Relaxed structures: P4132 Nb3Al2C(100) on Im-3m W(100)

1 cell of Nb3Al2C(100) on 5 of W(100), with [001] along [02-1]; the film is strained by −0.2% and −0.2% in the plane and +0.3% along its normal. The learned potential PET-MAD placed the film on the substrate, for up to three pairs of terminations. DFT then relaxed up to 6 Å on each side of the interface, with the rest of the substrate held and the rest of the film rigid, and the same atoms of each slab alone.

The interface (14 Al, 7 C, 21 Nb and 40 W atoms), relaxed in r2SCAN+rVV10:
82
Lattice="3.1589 6.3177 0 -6.3177 3.1589 0 0 0 38.4" pbc="T T F"
W -1.573 1.579 7.194
W -4.732 4.738 7.194
W -1.573 4.738 7.194
W 1.586 4.738 7.194
W -1.573 7.897 7.194
W -6.315 3.159 8.589
W -3.156 3.159 8.589
W 0.002 3.159 8.589
W -3.156 6.318 8.589
W 0.002 6.318 8.589
W -1.579 1.58 10.239
W -4.738 4.738 10.239
W -1.579 4.738 10.239
W 1.58 4.738 10.239
W -1.579 7.897 10.239
W 0 0 11.783
W -3.159 3.159 11.783
W 0 3.159 11.783
W -3.159 6.318 11.783
W 0 6.318 11.783
W -1.585 1.578 13.372
W -4.738 4.74 13.374
W -1.584 4.74 13.383
W 1.578 4.737 13.375
W -1.583 7.9 13.383
W -3.164 3.163 14.943
W 0.004 3.159 14.931
W -3.158 6.318 14.95
W -0.012 6.317 14.952
W -3.158 9.468 14.968
W -1.587 1.597 16.497
W -4.711 4.722 16.535
W 1.573 4.734 16.536
W -1.592 4.742 16.568
W -1.589 7.905 16.576
W 0.015 3.124 18.011
W -3.087 3.064 18.105
W -3.14 6.311 18.094
W 0.034 6.345 18.125
W 3.033 6.378 18.192
C 1.518 6.604 19.601
Nb -4.55 4.645 19.684
Al -1.484 4.709 19.653
Al -1.806 7.992 19.706
Nb 1.472 4.474 19.898
Nb -0.742 1.992 20.463
Nb 0.052 6.742 21.198
C 1.177 2.829 21.272
Al -2.971 3.293 21.517
Nb -2.969 6.221 21.66
Nb -0.148 4.151 22.388
Al 2.445 5.817 22.351
C -1.17 6.017 22.909
Nb -5.137 4.717 23
Al -1.661 1.85 23.273
Nb -1.434 8.126 23.421
Nb -2.456 4.676 24.12
Al -4.143 7.101 24.266
C -4.302 3.598 24.688
Nb 0.166 5.982 24.659
Al -0.195 3.109 25.066
Nb -0.115 0.188 25.247
Nb -2.989 2.331 25.883
Al -2.217 6.963 26.047
Nb -4.296 4.943 26.44
C 1.207 6.788 26.459
Al -1.429 4.584 26.845
Nb 1.484 4.672 27.014
Nb -0.656 1.795 27.656
Al -2.131 8.878 27.843
C 1.212 2.849 28.213
Nb -0.127 6.821 28.237
Al -2.923 3.349 28.636
Nb -2.973 6.279 28.73
Nb -0.102 4.198 29.425
Al 2.278 5.827 29.687
Nb -5.121 4.631 29.829
C -1.138 6.007 30.074
Al -1.636 2.032 30.461
Nb -1.447 8.022 30.517
Nb -2.51 4.732 31.046
Al -4.183 6.879 31.267

The strained slab of P4132 Nb3Al2C(100) alone (14 Al, 7 C and 21 Nb atoms), relaxed in r2SCAN+rVV10:
42
Lattice="3.1589 6.3177 0 -6.3177 3.1589 0 0 0 25.6" pbc="T T F"
Nb -4.249 4.82 6.986
Al -1.423 4.716 7.134
Nb 1.317 4.511 7.241
C 1.889 6.38 7.614
Nb -0.613 1.97 7.834
Al -2.304 8.875 7.899
C 1.223 2.826 8.507
Nb -0.07 6.765 8.589
Al -2.956 3.319 8.845
Nb -2.993 6.29 8.992
Nb -0.108 4.129 9.718
Al 2.28 5.843 9.82
C -1.19 5.995 10.245
Nb -5.134 4.666 10.256
Al -1.682 1.903 10.623
Nb -1.469 8.133 10.807
Nb -2.451 4.698 11.456
Al -4.147 7.075 11.623
C -4.308 3.623 12.024
Nb 0.183 6.015 11.995
Al -0.2 3.126 12.412
Nb -0.121 0.205 12.594
Nb -2.994 2.348 13.229
Al -2.222 6.98 13.394
Nb -4.301 4.96 13.786
C 1.201 6.805 13.805
Al -1.434 4.601 14.191
Nb 1.479 4.689 14.361
Nb -0.661 1.811 15.002
Al -2.136 8.895 15.189
C 1.206 2.866 15.559
Nb -0.132 6.838 15.583
Al -2.928 3.366 15.982
Nb -2.978 6.296 16.076
Nb -0.107 4.215 16.771
Al 2.273 5.844 17.034
Nb -5.127 4.648 17.175
C -1.143 6.024 17.42
Al -1.641 2.049 17.807
Nb -1.452 8.039 17.863
Nb -2.516 4.749 18.392
Al -4.188 6.896 18.614

The interface (14 Al, 7 C, 21 Nb and 40 W atoms), relaxed in r2SCAN+rVV10:
82
Lattice="3.1589 6.3177 0 -6.3177 3.1589 0 0 0 38.4" pbc="T T F"
W -1.573 1.579 7.318
W -4.732 4.738 7.318
W -1.573 4.738 7.318
W 1.586 4.738 7.318
W -1.573 7.897 7.318
W -6.315 3.159 8.713
W -3.156 3.159 8.713
W 0.002 3.159 8.713
W -3.156 6.318 8.713
W 0.002 6.318 8.713
W -1.579 1.58 10.364
W -4.738 4.738 10.364
W -1.579 4.738 10.364
W 1.58 4.738 10.364
W -1.579 7.897 10.364
W 0 0 11.907
W -3.159 3.159 11.907
W 0 3.159 11.907
W -3.159 6.318 11.907
W 0 6.318 11.907
W -1.581 1.581 13.498
W -4.733 4.738 13.501
W -1.579 4.74 13.499
W 1.581 4.743 13.5
W -1.58 7.89 13.498
W -6.311 3.157 15.063
W -3.16 3.155 15.055
W -0.003 3.156 15.092
W -3.163 6.304 15.085
W 0 6.314 15.098
W -1.559 1.584 16.647
W -4.743 4.743 16.68
W -1.578 4.745 16.678
W 1.575 4.733 16.652
W -1.585 7.854 16.667
W -3.191 3.082 18.1
W 3.143 6.319 18.166
W -3.298 6.362 18.244
W 0.022 3.164 18.357
W 0.146 6.254 18.375
Nb -1.842 4.741 19.749
Al -1.643 7.804 19.718
C 0.325 4.851 19.918
Nb -4.682 4.285 20.071
Al -2.253 1.999 20.307
Nb 2.213 5.816 20.614
Nb 0.181 3.212 21.286
Al -3.233 6.402 21.427
C 0.347 0.985 21.812
Nb -0.396 6.019 21.839
Al -2.488 3.957 22.293
Nb -1.697 8.624 22.461
Nb -1.41 1.278 23.024
Al 1.84 4.659 23.231
Nb -4.87 4.955 23.62
C -0.38 7.317 23.639
Al -0.537 3.879 24.022
Nb -2.232 6.265 24.192
Nb -3.254 2.832 24.839
Al -3.028 9.065 25.013
C -3.548 4.939 25.402
Nb 0.43 6.269 25.399
Al -0.659 1.959 25.79
Nb 1.728 3.647 25.969
Nb -1.706 4.663 26.574
Al -1.793 7.605 26.788
Nb -4.594 4.144 27.19
C 0.431 4.925 27.16
Al -2.583 2.074 27.575
Nb 2.273 6.018 27.764
Nb 0.123 3.098 28.35
Al -3.262 6.362 28.541
Nb -0.418 5.962 28.87
C 0.335 0.982 29.018
Al -2.494 3.983 29.357
Nb -1.687 8.619 29.521
Nb -1.6 1.282 30.161
Al 1.942 4.667 30.408
Nb -4.837 5.044 30.484
C -0.448 7.242 30.664
Al -0.522 3.81 31.072
Nb -2.062 6.228 31.162

The strained slab of P4132 Nb3Al2C(100) alone (14 Al, 7 C and 21 Nb atoms), relaxed in r2SCAN+rVV10:
42
Lattice="3.1589 6.3177 0 -6.3177 3.1589 0 0 0 25.6" pbc="T T F"
Nb -1.674 4.83 7.016
Al -1.806 7.697 7.101
C 0.234 5.031 7.49
Nb -4.558 4.109 7.737
Al -2.47 2.158 7.777
Nb 2.091 5.833 8.052
Nb 0.145 3.156 8.626
Al -3.299 6.379 8.828
C 0.287 0.993 9.163
Nb -0.481 6.034 9.31
Al -2.497 4.006 9.648
Nb -1.755 8.634 9.843
Nb -1.434 1.259 10.415
Al 1.791 4.667 10.622
Nb -4.904 4.97 10.997
C -0.405 7.377 11.036
Al -0.581 3.884 11.396
Nb -2.273 6.282 11.605
Nb -3.286 2.852 12.262
Al -3.071 9.086 12.41
C -3.592 4.961 12.8
Nb 0.387 6.291 12.797
Al -0.702 1.981 13.187
Nb 1.685 3.669 13.367
Nb -1.749 4.685 13.971
Al -1.836 7.626 14.186
Nb -4.638 4.165 14.588
C 0.388 4.947 14.557
Al -2.627 2.096 14.973
Nb 2.23 6.04 15.161
Nb 0.08 3.12 15.748
Al -3.306 6.384 15.938
Nb -0.461 5.984 16.267
C 0.291 1.004 16.416
Al -2.537 4.005 16.754
Nb -1.73 8.641 16.919
Nb -1.644 1.304 17.559
Al 1.898 4.689 17.805
Nb -4.88 5.066 17.881
C -0.492 7.263 18.061
Al -0.565 3.832 18.469
Nb -2.105 6.25 18.56

The interface (14 Al, 7 C, 21 Nb and 40 W atoms), relaxed in r2SCAN+rVV10:
82
Lattice="3.1589 6.3177 0 -6.3177 3.1589 0 0 0 38.4" pbc="T T F"
W -1.573 1.579 7.348
W -4.732 4.738 7.348
W -1.573 4.738 7.348
W 1.586 4.738 7.348
W -1.573 7.897 7.348
W -6.315 3.159 8.743
W -3.156 3.159 8.743
W 0.002 3.159 8.743
W -3.156 6.318 8.743
W 0.002 6.318 8.743
W -1.579 1.58 10.393
W -4.738 4.738 10.393
W -1.579 4.738 10.393
W 1.58 4.738 10.393
W -1.579 7.897 10.393
W 0 0 11.937
W -3.159 3.159 11.937
W 0 3.159 11.937
W -3.159 6.318 11.937
W 0 6.318 11.937
W -1.578 1.586 13.526
W -4.736 4.737 13.546
W -1.583 4.742 13.535
W 1.576 4.739 13.536
W -1.579 7.896 13.535
W -3.156 3.164 15.13
W 0 3.156 15.1
W -3.16 6.312 15.118
W -0.003 6.322 15.076
W -3.156 9.47 15.095
W -1.572 1.581 16.666
W -4.73 4.742 16.746
W -1.595 4.741 16.72
W 1.57 4.713 16.695
W -1.582 7.92 16.71
W 0.057 6.364 18.122
W -3.14 9.398 18.179
W -0.023 3.15 18.258
W -3.263 6.328 18.341
W -3.159 3.178 18.401
Al -1.378 4.973 19.517
Nb -1.608 1.286 19.736
Al -5.042 4.752 19.982
Nb -1.766 8.042 20.057
Nb 1.445 4.569 20.34
C -3.058 2.478 20.736
Al -2.956 5.717 21.237
Nb -1.122 3.285 21.43
Nb -0.062 6.701 21.908
Al -0.258 0.484 22.03
C 0.333 4.636 22.407
Nb -3.79 3.271 22.603
Al -2.667 7.627 22.897
Nb 1.271 2.768 23.05
Nb -1.604 4.89 23.71
Al -1.523 1.949 23.892
C -3.73 4.642 24.304
Nb 1.241 5.426 24.28
Al -0.741 7.501 24.66
Nb -5.622 3.565 24.832
Nb -3.461 6.455 25.486
Al -0.069 3.216 25.668
Nb -2.928 3.579 26.055
C 2.57 5.408 26.058
Al -0.857 5.587 26.444
Nb -1.624 0.951 26.612
Nb -1.912 8.285 27.231
Al -5.142 4.919 27.441
C -2.924 2.233 27.797
Nb 1.542 4.585 27.835
Al -2.778 5.714 28.224
Nb -1.08 3.34 28.43
Nb -0.078 6.737 29.04
Al -0.296 0.516 29.176
Nb -3.766 3.327 29.471
C 0.217 4.604 29.642
Al -2.587 7.602 30.037
Nb 1.289 2.732 30.314
Nb -1.616 4.798 30.841
Al -1.674 1.963 30.953
C -3.614 4.627 31.119
Nb 1.401 5.425 31.089

The strained slab of P4132 Nb3Al2C(100) alone (14 Al, 7 C and 21 Nb atoms), relaxed in r2SCAN+rVV10:
42
Lattice="3.1589 6.3177 0 -6.3177 3.1589 0 0 0 25.6" pbc="T T F"
Al -0.695 5.572 6.941
Nb 1.442 7.172 7.199
Nb -1.845 8.262 7.705
Al -5.315 4.894 7.783
C -2.992 2.261 8.147
Nb 1.563 4.613 8.39
Al -2.802 5.675 8.554
Nb -1.163 3.26 8.801
Nb -0.078 6.756 9.531
Al -0.31 0.487 9.605
Nb -3.787 3.284 9.979
C 0.18 4.637 9.991
Al -2.686 7.591 10.395
Nb 1.215 2.746 10.557
Nb -1.631 4.884 11.217
Al -1.543 1.977 11.392
C -3.749 4.625 11.771
Nb 1.251 5.419 11.793
Al -0.761 7.513 12.191
Nb -5.607 3.572 12.345
Nb -3.461 6.455 12.995
Al -0.068 3.216 13.177
Nb -2.928 3.579 13.563
C 2.57 5.409 13.566
Al -0.856 5.587 13.952
Nb -1.624 0.951 14.121
Nb -1.912 8.285 14.74
Al -5.142 4.919 14.949
C -2.924 2.234 15.305
Nb 1.542 4.585 15.344
Al -2.778 5.714 15.733
Nb -1.08 3.34 15.939
Nb -0.078 6.738 16.548
Al -0.296 0.517 16.684
Nb -3.766 3.327 16.979
C 0.218 4.604 17.15
Al -2.587 7.602 17.546
Nb 1.289 2.733 17.823
Nb -1.616 4.798 18.349
Al -1.674 1.963 18.461
C -3.614 4.627 18.628
Nb 1.401 5.426 18.598
